Relaxed surfaces of Hf2V2C3 (C2/m)

Miller indices refer to the conventional cell with roughly a = 10.7 Å, b = 3.2 Å, c = 5.3 Å, beta = 107.5°. A slab's termination, or an adsorbate's site, needn't be the most stable one. Unless it was free, the lattice is the bulk crystal's, which may come from another functional.

A (31-1) slab (15 C, 10 Hf and 10 V atoms), relaxed in r2SCAN:
35
Lattice="6.129 0 0 2.3044 6.0315 0 0 0 24.6254" pbc="T T F"
V 1.064 1.7 7.735
C 2.603 2.97 7.718
C 5.786 3.033 7.688
C 2.328 6.025 7.665
Hf 4.303 1.363 7.813
Hf 4.129 4.601 7.799
V 7.309 4.376 8.027
V 5.655 3.077 9.799
Hf 0.228 0.073 10.034
C 4.495 1.437 10.012
C 7.143 4.431 10.034
C 4.162 4.488 10.012
Hf 2.655 2.807 10.064
V 5.673 5.826 10.238
V 4.026 4.533 12.056
Hf 4.729 1.504 12.298
C 2.888 2.885 12.313
Hf 7.176 4.266 12.328
C 2.553 5.937 12.324
C 5.528 5.864 12.301
V 1.75 1.237 12.569
V 2.408 5.975 14.388
C 1.614 1.282 14.614
C 4.762 1.339 14.592
Hf 3.121 2.963 14.562
C 7.41 4.333 14.614
Hf 5.548 5.696 14.591
V 6.25 2.693 14.826
V 4.596 1.394 16.598
Hf 1.647 1.169 16.826
Hf 7.602 4.407 16.813
C 6.119 2.737 16.937
C 3.173 2.8 16.907
V 4.712 4.07 16.891
C 5.752 5.776 16.96

A (001) slab (9 C, 6 Hf and 6 V atoms), relaxed in r2SCAN:
21
Lattice="3.1515 0 0 1.5757 5.3534 0 0 0 28.4564" pbc="T T F"
V 3.151 2.641 7.602
C 1.576 3.849 7.827
Hf 1.576 0.086 8.459
C 3.151 1.604 9.189
Hf 1.576 3.047 10.061
C 3.151 4.664 10.52
V 3.151 0.547 10.945
V 3.151 4.238 12.506
C 3.151 0.127 12.92
Hf 1.576 1.729 13.441
C 3.151 3.191 14.228
Hf 1.576 4.654 15.015
C 1.576 0.903 15.536
V 3.151 2.145 15.951
V 1.576 0.483 17.511
C 3.151 1.719 17.937
Hf 1.576 3.336 18.395
C 3.151 4.779 19.267
Hf 3.151 0.944 19.998
C 1.576 2.534 20.629
V 3.151 3.742 20.855

A (201) slab (12 C, 8 Hf and 8 V atoms), relaxed in r2SCAN:
28
Lattice="3.1515 0 0 1.5757 8.566 0 0 0 26.6285" pbc="T T F"
V 1.576 8.556 7.611
C 3.151 7.395 7.779
C 3.151 4.235 8.572
Hf 1.576 5.838 8.563
Hf 1.576 2.657 8.844
C 3.151 0.951 9.294
V 3.151 8.258 9.741
V 3.151 4.411 10.653
C 1.576 3.143 11.005
Hf 3.151 1.529 11.496
C 3.151 8.452 11.731
Hf 1.576 6.782 11.957
C 3.151 5.179 12.505
V 1.576 3.92 12.889
V 1.576 0.063 13.74
C 1.576 7.371 14.123
Hf 3.151 5.767 14.671
C 1.576 4.097 14.898
Hf 3.151 2.455 15.132
C 1.576 0.84 15.624
V 1.576 8.138 15.975
V 1.576 4.291 16.887
C 3.151 3.032 17.335
Hf 1.576 1.327 17.785
Hf 3.151 6.711 18.066
C 1.576 8.314 18.057
C 1.576 5.155 18.849
V 3.151 3.993 19.018

A (101) slab (18 C, 12 Hf and 12 V atoms), relaxed in r2SCAN:
42
Lattice="3.1515 0 0 0 13.2831 0 0 0 25.449" pbc="T T F"
C 1.576 8.332 7.53
C 1.576 1.725 7.593
Hf 0 10.118 7.589
C 1.576 11.713 7.613
V 0 2.921 7.712
V 0 7.134 7.774
Hf 0 0.006 7.973
C 0 3.378 9.607
Hf 1.576 5.085 9.552
C 0 6.757 9.645
V 1.576 2.054 9.703
V 1.576 11.405 9.708
C 0 10.094 9.765
Hf 1.576 8.418 9.921
Hf 0 0.109 11.523
C 1.576 1.776 11.692
V 0 6.445 11.694
C 1.576 11.715 11.685
C 1.576 5.119 11.766
V 0 10.395 11.769
Hf 0 3.422 11.865
Hf 1.576 8.452 13.584
V 1.576 1.479 13.68
C 0 6.755 13.683
C 0 0.16 13.764
V 1.576 5.43 13.755
C 0 10.099 13.757
Hf 1.576 11.766 13.926
Hf 0 3.456 15.528
V 0 0.469 15.741
C 1.576 1.78 15.684
V 0 9.821 15.746
C 1.576 5.118 15.804
C 1.576 8.497 15.842
Hf 0 6.79 15.897
Hf 1.576 11.868 17.476
V 1.576 4.741 17.675
V 1.576 8.954 17.737
C 0 0.162 17.836
Hf 1.576 1.756 17.86
C 0 3.542 17.919
C 0 10.15 17.856
